Relaxed structures from a DFT study of a vacancy of Se beside a vacancy of Se in the same plane in free-standing monolayer 1T-HfSe2

They can include metastable forms and reference structures, such as a clean host or a free molecule. Learned potentials proposed many of the starting structures, and made any amorphous part.

A slab (Hf36Se70, charge +2), relaxed in r2SCAN+rVV10:
106
Lattice="22.5286 0 0 -11.2643 19.5103 0 0 0 19" pbc="T T F"
Se 20.661 0.799 7.597
Se 18.534 4.486 7.599
Se 16.82 1.04 7.815
Se 14.882 4.395 7.896
Se 16.718 7.731 7.876
Se 11.299 17.117 7.876
Se 7.492 17.194 7.896
Se 13.076 1.086 7.966
Se -0.028 17.327 8.016
Se 3.724 17.285 7.966
Se 5.613 1.145 8.132
Se 9.35 1.105 8.071
Se 7.507 4.377 8.147
Se 11.208 4.377 8.065
Se 13.083 7.632 8.075
Se -3.733 10.817 8.076
Se 0.043 10.792 8.133
Se 3.789 10.817 8.148
Se 11.256 10.834 8.135
Se 14.989 10.861 8.1
Se 1.876 14.049 8.072
Se 5.639 14.022 8.066
Se 9.395 14.018 8.075
Se -5.642 14.085 8.095
Se -1.874 14.073 8.068
Se 13.145 14.054 8.099
Se -7.519 17.373 8.075
Se -3.769 17.355 8.067
Se 3.823 4.432 8.212
Se 1.995 7.599 8.213
Se 5.682 7.617 8.21
Se 9.386 7.612 8.154
Se 7.53 10.827 8.154
Se 1.782 1.324 8.26
Se -1.718 7.385 8.261
Hf 20.137 2.953 8.742
Hf 18.479 6.653 9.241
Hf 11.247 19.182 9.241
Hf 16.706 3.236 9.326
Hf 7.4 19.353 9.326
Hf 13.079 3.226 9.54
Hf 5.578 16.218 9.54
Hf 3.699 19.478 9.453
Se -0.374 4.121 9.647
Hf 14.888 6.512 9.582
Hf -1.882 9.772 9.638
Hf -3.739 13.026 9.625
Hf -0.007 13.023 9.639
Hf 9.329 16.141 9.583
Hf -5.608 16.263 9.624
Hf -1.875 16.26 9.619
Hf 1.848 16.255 9.578
Hf -7.498 19.499 9.637
Hf -3.745 19.497 9.638
Hf -0.018 19.488 9.578
Hf 9.426 3.238 9.663
Hf 11.241 6.512 9.69
Hf -5.676 9.838 9.656
Hf 9.411 9.769 9.746
Hf 13.124 9.771 9.702
Hf -7.506 13.009 9.674
Hf 3.762 13.047 9.664
Hf 7.505 12.982 9.69
Hf 11.269 12.984 9.702
Hf -9.337 16.18 9.655
Hf 5.787 3.257 9.752
Hf 2.219 3.391 9.813
Hf 7.582 6.532 9.768
Hf 0.292 6.731 9.814
Hf 5.693 9.804 9.769
Hf 1.959 9.887 9.753
Hf 3.942 6.612 9.874
Se 18.866 2.221 10.748
Se 16.988 5.378 10.923
Se 9.396 18.528 10.923
Se 15.067 2.157 11.016
Se 5.646 18.474 11.016
Se -3.794 8.522 11.061
Se 1.904 18.442 11.104
Se -9.536 18.467 11.06
Se 11.306 2.141 11.183
Se 13.18 5.37 11.17
Se 15.035 8.623 11.187
Se -5.614 11.92 11.222
Se -1.885 11.891 11.199
Se -7.503 15.193 11.221
Se -3.755 15.175 11.199
Se -0.001 15.184 11.18
Se 3.752 15.225 11.183
Se 7.485 15.233 11.171
Se 11.231 15.213 11.187
Se -5.664 18.436 11.199
Se -1.87 18.422 11.179
Se 3.796 2.148 11.339
Se 7.561 2.127 11.267
Se 9.445 5.389 11.274
Se 0.004 8.718 11.341
Se 7.548 8.693 11.327
Se 11.29 8.658 11.272
Se 13.156 11.932 11.253
Se 1.868 11.989 11.269
Se 5.634 11.989 11.274
Se 9.389 11.952 11.272
Se 5.735 5.411 11.354
Se 2.037 5.512 11.403
Se 3.799 8.765 11.355

A slab (Hf36Se70, charge +2), relaxed in r2SCAN+rVV10:
106
Lattice="22.5286 0 0 -11.2643 19.5103 0 0 0 19" pbc="T T F"
Se 20.662 0.805 7.6
Se 18.537 4.485 7.599
Se 16.819 1.039 7.81
Se 14.884 4.397 7.888
Se 16.722 7.731 7.87
Se 11.301 17.12 7.87
Se 7.494 17.196 7.889
Se 13.077 1.086 7.96
Se -0.026 17.328 8.01
Se 3.725 17.286 7.961
Se 5.615 1.147 8.127
Se 9.351 1.106 8.065
Se 7.509 4.38 8.143
Se 11.21 4.379 8.059
Se 9.389 7.614 8.15
Se 13.087 7.633 8.069
Se -3.731 10.818 8.067
Se 0.046 10.793 8.126
Se 3.793 10.817 8.142
Se 7.534 10.828 8.15
Se 11.259 10.836 8.129
Se 14.992 10.862 8.093
Se 1.878 14.05 8.064
Se 5.642 14.023 8.06
Se 9.399 14.021 8.069
Se -5.64 14.087 8.088
Se -1.872 14.075 8.061
Se 13.148 14.057 8.093
Se -7.516 17.374 8.068
Se -3.767 17.356 8.061
Se 3.828 4.435 8.21
Se 2 7.601 8.209
Se 5.686 7.618 8.207
Se 1.782 1.327 8.26
Se -1.715 7.383 8.259
Hf 20.138 2.956 8.747
Hf 18.48 6.654 9.239
Hf 11.248 19.182 9.238
Hf 16.706 3.236 9.322
Hf 7.401 19.354 9.322
Hf 3.701 19.48 9.449
Hf 13.081 3.226 9.531
Hf 5.579 16.219 9.532
Hf 14.89 6.513 9.576
Hf -5.672 9.839 9.648
Hf -1.879 9.774 9.63
Hf -3.737 13.027 9.617
Hf -0.004 13.024 9.632
Hf 9.33 16.143 9.577
Hf -9.334 16.182 9.65
Hf -5.606 16.265 9.618
Hf -1.872 16.262 9.613
Hf 1.85 16.256 9.572
Hf -7.495 19.5 9.631
Hf -3.742 19.499 9.632
Hf -0.016 19.489 9.572
Hf 9.428 3.239 9.657
Hf 5.79 3.259 9.748
Se -0.372 4.121 9.654
Hf 11.243 6.514 9.684
Hf 9.415 9.771 9.742
Hf 13.127 9.772 9.696
Hf 1.963 9.889 9.748
Hf -7.503 13.011 9.666
Hf 3.764 13.05 9.657
Hf 7.507 12.984 9.684
Hf 11.272 12.987 9.697
Hf 2.224 3.394 9.812
Hf 7.586 6.534 9.765
Hf 0.296 6.733 9.811
Hf 5.696 9.806 9.765
Hf 3.945 6.614 9.871
Se 18.863 2.22 10.75
Se 16.988 5.379 10.92
Se 9.398 18.527 10.92
Se 15.065 2.157 11.011
Se 5.645 18.473 11.011
Se -3.792 8.525 11.054
Se 1.902 18.442 11.099
Se -9.532 18.468 11.054
Se 11.307 2.142 11.177
Se 13.182 5.371 11.163
Se 15.038 8.626 11.18
Se -5.611 11.922 11.213
Se -1.884 11.893 11.192
Se 13.16 11.933 11.246
Se -7.5 15.193 11.214
Se -3.753 15.176 11.192
Se 0 15.184 11.174
Se 3.753 15.225 11.177
Se 7.487 15.235 11.164
Se 11.235 15.214 11.181
Se -5.662 18.437 11.193
Se -1.869 18.422 11.173
Se 3.8 2.149 11.337
Se 7.565 2.128 11.262
Se 9.449 5.39 11.269
Se 0.006 8.72 11.336
Se 7.552 8.696 11.323
Se 11.295 8.661 11.267
Se 1.87 11.991 11.262
Se 5.637 11.992 11.269
Se 9.392 11.955 11.267
Se 5.741 5.413 11.352
Se 2.043 5.516 11.401
Se 3.803 8.769 11.351

A slab (Hf36Se70, net moment 2 μB), relaxed in r2SCAN+rVV10:
106
Lattice="22.5286 0 0 -11.2643 19.5103 0 0 0 19" pbc="T T F"
Se 20.574 0.806 7.667
Se 1.957 1.031 7.879
Se -0.047 4.427 7.936
Se 18.822 4.359 7.948
Se 2.068 7.698 7.934
Se 16.704 7.693 7.898
Se 16.878 1.059 8.04
Se 3.773 4.349 8.024
Se -1.871 7.551 8.009
Se 11.265 17.246 7.982
Se -7.496 17.295 8.047
Se 5.677 1.094 8.062
Se 9.402 1.089 8.145
Se 13.139 1.083 8.122
Se 14.995 4.34 8.069
Se 13.091 7.599 8.145
Se -3.778 10.864 8.052
Se 0.039 10.867 8.081
Se 14.97 10.853 8.117
Se -5.643 14.084 8.108
Se -1.864 14.103 8.104
Se 13.123 14.058 8.11
Se -3.736 17.344 8.106
Se 0.014 17.347 8.137
Se 3.76 17.325 8.141
Se 7.494 17.262 8.065
Se 7.515 4.349 8.153
Se 11.256 4.343 8.164
Se 5.664 7.597 8.17
Se 9.377 7.59 8.19
Se 7.512 10.828 8.209
Se 11.24 10.825 8.178
Se 3.802 10.856 8.161
Se 9.378 14.049 8.155
Se 1.903 14.093 8.158
Se 5.645 14.068 8.167
Hf 20.723 2.853 9.041
Hf 18.515 6.652 9.238
Hf 0.266 6.67 9.282
Hf 1.846 3.205 9.382
Hf -11.21 19.454 9.357
Hf 16.933 3.262 9.529
Hf -7.499 19.494 9.539
Hf 5.63 3.22 9.647
Hf -5.675 9.842 9.649
Hf -1.883 9.774 9.56
Hf -3.748 13.028 9.641
Hf -9.372 16.236 9.63
Hf -5.621 16.266 9.647
Hf 7.472 19.408 9.558
Hf 15.019 0.005 9.657
Hf 9.389 3.234 9.714
Hf 13.148 3.235 9.681
Hf 3.841 6.484 9.677
Hf 11.237 6.498 9.744
Hf 14.926 6.497 9.66
Hf 13.118 9.767 9.737
Hf 1.918 9.851 9.689
Hf -7.522 13.029 9.683
Hf -0.008 13.029 9.668
Hf 3.769 13.031 9.739
Hf 11.259 13 9.73
Hf 5.621 16.231 9.708
Hf 9.399 16.235 9.656
Hf -1.875 16.268 9.689
Hf 1.874 16.269 9.705
Hf -3.755 19.498 9.673
Hf 0 19.506 9.708
Hf 7.53 6.493 9.754
Hf 5.653 9.763 9.778
Hf 9.386 9.758 9.78
Hf 7.522 13 9.765
Se 19.071 2.247 10.934
Se 1.7 5.337 11.017
Se 17.034 5.458 11.04
Se -3.753 8.549 11.038
Se 3.584 2.178 11.09
Se -0.023 8.551 11.072
Se -9.461 18.519 11.076
Se 9.479 18.541 11.057
Se 7.459 2.158 11.242
Se 15.132 2.205 11.181
Se 3.71 8.625 11.244
Se 15.048 8.656 11.219
Se -5.62 11.92 11.231
Se -1.889 11.867 11.184
Se -7.518 15.206 11.22
Se -3.765 15.167 11.228
Se 11.278 15.218 11.233
Se -5.683 18.446 11.183
Se 5.691 18.476 11.214
Se 11.287 2.17 11.269
Se 5.578 5.375 11.264
Se 9.383 5.395 11.303
Se 13.18 5.409 11.269
Se 7.5 8.65 11.333
Se 11.277 8.659 11.313
Se 1.85 11.916 11.277
Se 5.626 11.929 11.316
Se 9.398 11.936 11.327
Se 13.158 11.937 11.274
Se -0.008 15.166 11.252
Se 3.758 15.194 11.294
Se 7.54 15.219 11.266
Se -1.889 18.431 11.255
Se 1.907 18.446 11.25

A slab (Hf36Se70, net moment 4 μB), relaxed in r2SCAN+rVV10:
106
Lattice="22.5286 0 0 -11.2643 19.5103 0 0 0 19" pbc="T T F"
Se 20.561 0.782 7.644
Se 18.707 4.361 7.851
Se 16.704 7.691 7.914
Se 16.845 1.038 8.013
Se 1.866 1.126 7.99
Se 3.88 4.414 8.023
Se 2.068 7.689 7.998
Se 7.475 17.226 8.047
Se 11.254 17.173 7.952
Se 5.665 1.107 8.088
Se 9.395 1.094 8.144
Se 13.12 1.079 8.118
Se 14.961 4.342 8.064
Se -1.843 7.506 8.071
Se 13.092 7.6 8.15
Se 14.969 10.85 8.125
Se -3.774 10.852 8.068
Se 0.04 10.85 8.098
Se 9.374 14.028 8.148
Se -5.651 14.081 8.109
Se -1.871 14.095 8.109
Se 13.121 14.052 8.122
Se -7.514 17.316 8.058
Se -3.746 17.343 8.104
Se 0 17.338 8.133
Se 3.742 17.307 8.125
Se 11.252 4.349 8.166
Se -0.07 4.354 8.189
Se 7.537 4.362 8.174
Se 5.694 7.612 8.187
Se 9.392 7.597 8.208
Se 7.525 10.826 8.211
Se 11.245 10.823 8.191
Se 3.808 10.851 8.174
Se 1.895 14.081 8.151
Se 5.641 14.052 8.164
Hf 20.49 2.885 8.954
Hf 18.499 6.648 9.264
Hf 11.255 19.312 9.307
Hf 2.089 3.336 9.41
Hf 0.286 6.698 9.399
Hf 16.849 3.231 9.522
Hf 7.427 19.367 9.526
Hf -1.884 9.779 9.583
Hf -3.751 13.026 9.648
Hf -5.624 16.26 9.646
Hf -7.501 19.49 9.561
Hf 3.727 19.487 9.643
Hf 5.724 3.226 9.695
Hf 9.417 3.234 9.73
Hf 13.127 3.227 9.684
Hf 14.912 6.498 9.674
Hf 3.9 6.565 9.746
Hf -5.682 9.839 9.662
Hf 1.931 9.873 9.708
Hf -0.009 13.03 9.677
Hf 3.765 13.035 9.743
Hf 11.258 12.989 9.746
Hf 15.006 13.018 9.694
Hf 5.598 16.214 9.696
Hf 9.359 16.184 9.664
Hf 13.163 16.206 9.654
Hf -1.878 16.26 9.688
Hf 1.861 16.257 9.702
Hf -3.745 19.489 9.671
Hf -0.006 19.492 9.703
Hf 7.564 6.51 9.788
Hf 11.244 6.501 9.765
Hf 5.676 9.789 9.793
Hf 9.399 9.76 9.799
Hf 13.118 9.764 9.753
Hf 7.514 12.989 9.771
Se 19.015 2.231 10.919
Se 17.033 5.427 11.038
Se 9.443 18.521 11.04
Se 3.646 2.185 11.132
Se 1.803 5.376 11.086
Se -3.758 8.539 11.054
Se -0.013 8.585 11.135
Se -9.498 18.513 11.062
Se 15.107 2.181 11.185
Se 15.052 8.648 11.232
Se -5.619 11.915 11.242
Se -1.894 11.866 11.202
Se -7.515 15.203 11.235
Se -3.773 15.166 11.229
Se 11.266 15.212 11.24
Se -5.691 18.446 11.193
Se 5.67 18.459 11.204
Se 7.492 2.139 11.278
Se 11.291 2.151 11.28
Se 5.629 5.386 11.298
Se 9.406 5.388 11.336
Se 13.186 5.392 11.281
Se 3.734 8.668 11.296
Se 11.287 8.659 11.336
Se 1.849 11.928 11.293
Se 5.624 11.941 11.339
Se 9.398 11.937 11.339
Se 13.161 11.934 11.294
Se -0.018 15.162 11.261
Se 3.747 15.192 11.296
Se 7.518 15.21 11.277
Se -1.894 18.419 11.257
Se 1.895 18.432 11.257
Se 7.519 8.665 11.356

A slab (Hf36Se70), relaxed in r2SCAN+rVV10:
106
Lattice="22.5286 0 0 -11.2643 19.5103 0 0 0 19" pbc="T T F"
Se 20.573 0.81 7.668
Se 1.96 1.037 7.891
Se 2.065 7.698 7.937
Se 16.704 7.695 7.898
Se 16.872 1.064 8.046
Se 3.772 4.347 8.034
Se -0.046 4.426 7.955
Se 18.824 4.362 7.966
Se -1.871 7.551 8.029
Se 11.265 17.249 7.985
Se 5.676 1.097 8.065
Se 13.138 1.086 8.124
Se 14.996 4.338 8.081
Se 13.089 7.602 8.146
Se -3.775 10.867 8.07
Se 0.034 10.869 8.094
Se 14.969 10.857 8.121
Se -5.64 14.087 8.12
Se -1.865 14.104 8.112
Se 13.123 14.06 8.102
Se -7.493 17.298 8.063
Se -3.736 17.343 8.121
Se 7.491 17.262 8.073
Se 9.402 1.092 8.155
Se 7.515 4.348 8.164
Se 11.256 4.342 8.172
Se 5.665 7.599 8.171
Se 9.376 7.592 8.179
Se 7.51 10.83 8.206
Se 11.24 10.827 8.182
Se 3.8 10.859 8.171
Se 1.901 14.097 8.169
Se 5.642 14.072 8.16
Se 9.378 14.053 8.152
Se 0.013 17.348 8.157
Se 3.757 17.327 8.15
Hf 20.725 2.848 9.054
Hf 0.272 6.668 9.298
Hf 18.506 6.655 9.253
Hf 1.845 3.207 9.403
Hf -11.208 19.455 9.366
Hf 16.937 3.263 9.542
Hf -7.501 19.497 9.548
Hf -1.882 9.771 9.576
Hf -9.374 16.233 9.63
Hf 7.468 19.412 9.557
Hf 15.021 0.007 9.667
Hf 5.627 3.223 9.656
Hf 9.388 3.238 9.72
Hf 13.15 3.237 9.691
Hf 3.844 6.483 9.681
Hf 11.237 6.501 9.744
Hf 14.922 6.495 9.663
Hf -5.677 9.842 9.655
Hf 13.118 9.766 9.736
Hf 1.916 9.851 9.697
Hf -7.523 13.028 9.688
Hf -3.749 13.025 9.657
Hf -0.006 13.028 9.683
Hf 3.771 13.03 9.743
Hf 11.257 13 9.727
Hf 5.623 16.232 9.712
Hf 9.398 16.239 9.655
Hf -5.623 16.265 9.659
Hf -1.875 16.268 9.704
Hf 1.877 16.27 9.717
Hf -3.753 19.499 9.685
Hf 0.002 19.508 9.718
Hf 7.532 6.496 9.753
Hf 5.651 9.763 9.775
Hf 9.385 9.759 9.775
Hf 7.522 13.002 9.761
Se 19.065 2.241 10.942
Se 1.71 5.339 11.032
Se 3.59 2.177 11.101
Se 17.026 5.459 11.051
Se -3.757 8.554 11.05
Se -0.019 8.555 11.08
Se -9.463 18.516 11.09
Se 9.475 18.534 11.059
Se 7.462 2.16 11.247
Se 15.132 2.206 11.19
Se 3.717 8.627 11.245
Se 15.042 8.658 11.215
Se -5.624 11.916 11.249
Se -1.889 11.865 11.198
Se -7.521 15.206 11.224
Se -3.767 15.166 11.233
Se 11.277 15.216 11.225
Se -5.683 18.445 11.192
Se 5.695 18.475 11.227
Se 11.287 2.172 11.27
Se 5.581 5.376 11.277
Se 9.384 5.394 11.305
Se 13.181 5.41 11.283
Se 7.503 8.652 11.324
Se 11.276 8.662 11.309
Se 1.855 11.913 11.294
Se 5.629 11.927 11.316
Se 9.399 11.935 11.332
Se 13.154 11.935 11.273
Se -0.005 15.166 11.264
Se 3.76 15.193 11.292
Se 7.543 15.219 11.265
Se -1.887 18.43 11.274
Se 1.908 18.446 11.261

A slab (Hf36Se70), relaxed in r2SCAN+rVV10:
106
Lattice="22.5286 0 0 -11.2643 19.5103 0 0 0 19" pbc="T T F"
Se 20.661 0.821 7.621
Se 18.551 4.475 7.62
Se 16.82 1.038 7.827
Se 14.897 4.39 7.888
Se 16.734 7.724 7.861
Se 11.302 17.133 7.861
Se 7.496 17.209 7.89
Se 13.087 1.087 7.963
Se 11.222 4.376 8.035
Se 13.099 7.635 8.045
Se 5.647 14.033 8.035
Se 9.408 14.029 8.045
Se -1.863 14.078 8.049
Se -0.017 17.332 8.01
Se 3.731 17.293 7.963
Se -3.757 17.36 8.048
Se 5.623 1.148 8.104
Se 9.363 1.105 8.056
Se 7.526 4.379 8.112
Se 9.401 7.615 8.1
Se -3.72 10.821 8.055
Se 0.051 10.798 8.105
Se 3.801 10.83 8.112
Se 7.541 10.836 8.099
Se 11.273 10.843 8.093
Se 15.006 10.865 8.062
Se -5.629 14.091 8.073
Se 1.884 14.058 8.056
Se 13.158 14.064 8.062
Se -7.507 17.38 8.054
Se 3.837 4.438 8.176
Se 2.008 7.606 8.175
Se 5.702 7.627 8.167
Se 1.784 1.328 8.256
Se -1.712 7.383 8.256
Hf 20.13 2.951 8.803
Hf 18.485 6.654 9.249
Hf 11.251 19.184 9.249
Hf 16.704 3.231 9.345
Hf 7.396 19.353 9.347
Hf 13.082 3.233 9.535
Hf 5.587 16.215 9.536
Hf 3.702 19.479 9.469
Hf 3.778 0 9.62
Hf 9.433 3.247 9.642
Hf 14.891 6.507 9.562
Hf -5.671 9.84 9.631
Hf -1.865 9.773 9.62
Hf -7.5 13.012 9.644
Hf -3.731 13.026 9.604
Hf 0.008 13.023 9.624
Hf 3.775 13.048 9.642
Hf 9.327 16.144 9.562
Hf -9.332 16.181 9.631
Hf -5.603 16.268 9.603
Hf -1.866 16.264 9.606
Hf 1.859 16.256 9.574
Hf -3.736 19.508 9.623
Hf -0.011 19.494 9.574
Hf 5.799 3.272 9.723
Se -0.368 4.123 9.678
Hf 7.596 6.538 9.724
Hf 11.248 6.516 9.653
Hf 5.706 9.811 9.723
Hf 9.417 9.772 9.695
Hf 13.128 9.769 9.663
Hf 1.979 9.888 9.723
Hf 7.513 12.985 9.653
Hf 11.271 12.986 9.663
Hf 2.239 3.409 9.795
Hf 3.965 6.624 9.831
Hf 0.318 6.737 9.794
Se 18.839 2.205 10.796
Se 16.977 5.386 10.928
Se 9.4 18.512 10.929
Se 15.058 2.155 11.034
Se 5.641 18.465 11.035
Se -3.786 8.533 11.053
Se 1.896 18.436 11.108
Se -9.522 18.467 11.052
Se 11.302 2.144 11.175
Se 9.449 5.396 11.241
Se 13.178 5.378 11.162
Se 15.034 8.632 11.159
Se 11.294 8.665 11.239
Se -5.612 11.922 11.203
Se -1.88 11.892 11.18
Se 13.159 11.932 11.214
Se 5.644 11.987 11.241
Se 9.397 11.95 11.239
Se -7.499 15.192 11.203
Se -3.754 15.175 11.181
Se 0 15.18 11.174
Se 3.753 15.218 11.175
Se 7.493 15.225 11.162
Se 11.238 15.206 11.159
Se -5.659 18.438 11.18
Se -1.872 18.423 11.174
Se 7.567 2.135 11.252
Se 3.809 2.155 11.319
Se 5.753 5.423 11.329
Se 0.016 8.723 11.319
Se 7.559 8.699 11.282
Se 3.819 8.773 11.329
Se 1.878 11.987 11.253
Se 2.064 5.527 11.38

A slab (Hf36Se70, charge +1, net moment 3 μB), relaxed in r2SCAN+rVV10:
106
Lattice="22.5286 0 0 -11.2643 19.5103 0 0 0 19" pbc="T T F"
Se 20.655 0.805 7.617
Se 18.534 4.479 7.617
Se 16.824 1.043 7.835
Se 14.882 4.391 7.912
Se 16.719 7.725 7.874
Se 11.294 17.121 7.874
Se 7.488 17.197 7.912
Se 13.079 1.086 7.974
Se -0.026 17.328 8.025
Se 3.724 17.289 7.974
Se 5.615 1.143 8.114
Se 9.355 1.105 8.062
Se 7.514 4.38 8.135
Se 11.213 4.373 8.052
Se 9.389 7.612 8.129
Se 13.086 7.63 8.06
Se -3.736 10.821 8.068
Se 0.042 10.796 8.114
Se 3.794 10.822 8.135
Se 7.531 10.83 8.129
Se 11.258 10.836 8.12
Se 14.989 10.861 8.082
Se 5.638 14.029 8.052
Se 9.395 14.023 8.06
Se -5.642 14.086 8.081
Se -1.874 14.076 8.058
Se 1.879 14.054 8.062
Se 13.145 14.055 8.082
Se -7.517 17.369 8.067
Se -3.767 17.354 8.058
Se 3.831 4.432 8.18
Se 1.998 7.606 8.18
Se 5.689 7.621 8.183
Se 1.779 1.319 8.252
Se -1.724 7.386 8.252
Hf 20.127 2.95 8.773
Hf 18.475 6.658 9.256
Hf 11.248 19.176 9.256
Hf 16.697 3.234 9.355
Hf 7.393 19.348 9.355
Hf 13.075 3.234 9.55
Hf 5.583 16.211 9.55
Hf 3.696 19.477 9.472
Se -0.362 4.127 9.607
Hf 14.884 6.516 9.581
Hf -5.682 9.842 9.643
Hf -1.879 9.776 9.622
Hf -3.74 13.026 9.615
Hf 0.002 13.024 9.628
Hf 9.329 16.137 9.581
Hf -9.338 16.173 9.643
Hf -5.608 16.263 9.614
Hf -1.873 16.262 9.614
Hf 1.853 16.253 9.582
Hf -7.493 19.5 9.622
Hf -3.74 19.505 9.628
Hf -0.017 19.493 9.582
Hf 9.424 3.246 9.656
Hf 5.79 3.262 9.732
Hf 7.586 6.535 9.746
Hf 11.239 6.514 9.677
Hf 5.697 9.807 9.746
Hf 9.411 9.77 9.722
Hf 13.119 9.769 9.687
Hf 1.965 9.887 9.733
Hf -7.509 13.008 9.662
Hf 3.768 13.043 9.656
Hf 7.506 12.98 9.677
Hf 11.264 12.982 9.687
Hf 2.229 3.4 9.79
Hf 3.949 6.616 9.845
Hf 0.304 6.734 9.79
Se 18.853 2.214 10.776
Se 16.984 5.384 10.938
Se 9.4 18.521 10.938
Se 15.057 2.158 11.041
Se 5.642 18.465 11.041
Se -3.789 8.536 11.057
Se 1.898 18.439 11.12
Se -9.521 18.465 11.057
Se 11.3 2.142 11.179
Se 13.178 5.378 11.176
Se 15.034 8.636 11.174
Se -5.611 11.923 11.214
Se -1.883 11.891 11.19
Se 13.158 11.933 11.24
Se -7.5 15.194 11.214
Se -3.755 15.175 11.185
Se -0.003 15.182 11.178
Se 3.749 15.22 11.179
Se 7.491 15.228 11.176
Se 11.24 15.207 11.174
Se -5.663 18.439 11.19
Se -1.873 18.421 11.178
Se 7.559 2.132 11.262
Se 3.803 2.153 11.316
Se 5.74 5.416 11.337
Se 9.444 5.394 11.266
Se 0.01 8.722 11.316
Se 7.552 8.697 11.301
Se 11.291 8.664 11.262
Se 3.805 8.768 11.337
Se 1.87 11.985 11.262
Se 5.638 11.986 11.266
Se 9.394 11.951 11.262
Se 2.042 5.515 11.383

A slab (Hf36Se70, charge +1, net moment 1 μB), relaxed in r2SCAN+rVV10:
106
Lattice="22.5286 0 0 -11.2643 19.5103 0 0 0 19" pbc="T T F"
Se 20.656 0.808 7.613
Se 18.536 4.478 7.612
Se 16.815 1.038 7.823
Se 14.885 4.392 7.894
Se 16.721 7.725 7.871
Se 11.296 17.123 7.871
Se 7.491 17.2 7.893
Se 13.078 1.085 7.964
Se 5.641 14.025 8.05
Se -0.028 17.328 8.01
Se 3.723 17.288 7.963
Se 5.614 1.145 8.118
Se 9.352 1.104 8.061
Se 7.512 4.378 8.129
Se 11.211 4.377 8.051
Se 9.391 7.613 8.13
Se 13.088 7.632 8.063
Se -3.733 10.818 8.063
Se 0.043 10.794 8.117
Se 3.793 10.821 8.128
Se 7.534 10.83 8.129
Se 11.261 10.837 8.116
Se 14.992 10.861 8.084
Se 9.398 14.023 8.062
Se -5.642 14.086 8.085
Se -1.874 14.075 8.057
Se 1.876 14.052 8.06
Se 13.147 14.058 8.084
Se -7.518 17.373 8.064
Se -3.768 17.355 8.058
Se 3.829 4.434 8.192
Se 1.999 7.603 8.192
Se 5.69 7.621 8.188
Se 1.778 1.323 8.258
Se -1.721 7.383 8.257
Hf 20.127 2.95 8.776
Hf 18.478 6.652 9.247
Hf 11.244 19.181 9.247
Hf 16.7 3.232 9.34
Hf 7.393 19.351 9.34
Hf 13.076 3.228 9.537
Hf 5.578 16.214 9.536
Hf 3.697 19.478 9.462
Hf 14.885 6.508 9.576
Hf -5.677 9.838 9.644
Hf -1.878 9.772 9.627
Hf -3.738 13.025 9.614
Hf -0.001 13.022 9.628
Hf 9.323 16.141 9.576
Hf -9.338 16.179 9.645
Hf -5.609 16.265 9.614
Hf -1.873 16.262 9.611
Hf 1.851 16.255 9.573
Hf -7.495 19.503 9.628
Hf -3.743 19.503 9.629
Hf -0.018 19.49 9.574
Hf 9.426 3.242 9.652
Hf 5.79 3.265 9.737
Se -0.376 4.12 9.66
Hf 7.585 6.534 9.747
Hf 11.24 6.512 9.673
Hf 5.695 9.807 9.747
Hf 9.41 9.769 9.723
Hf 13.122 9.768 9.686
Hf 1.967 9.887 9.736
Hf -7.507 13.009 9.661
Hf 3.765 13.047 9.651
Hf 7.504 12.982 9.672
Hf 11.265 12.984 9.686
Hf 2.226 3.399 9.801
Hf 3.949 6.617 9.849
Hf 0.301 6.733 9.801
Se 18.846 2.21 10.776
Se 16.979 5.381 10.929
Se 9.394 18.518 10.929
Se 15.055 2.153 11.026
Se 5.637 18.466 11.025
Se -3.792 8.527 11.056
Se 1.895 18.437 11.105
Se -9.531 18.467 11.056
Se 11.3 2.14 11.179
Se 13.174 5.372 11.167
Se 15.032 8.628 11.176
Se -5.615 11.921 11.212
Se -1.884 11.891 11.188
Se 13.155 11.931 11.236
Se -7.503 15.191 11.212
Se -3.756 15.174 11.19
Se -0.004 15.18 11.173
Se 3.748 15.22 11.178
Se 7.484 15.228 11.167
Se 11.232 15.209 11.176
Se -5.664 18.437 11.189
Se -1.875 18.421 11.173
Se 7.561 2.129 11.258
Se 3.798 2.152 11.328
Se 5.74 5.417 11.34
Se 9.444 5.391 11.259
Se 0.007 8.719 11.328
Se 7.55 8.696 11.306
Se 11.289 8.66 11.258
Se 3.806 8.768 11.34
Se 1.869 11.988 11.257
Se 5.635 11.988 11.258
Se 9.389 11.951 11.257
Se 2.047 5.519 11.388
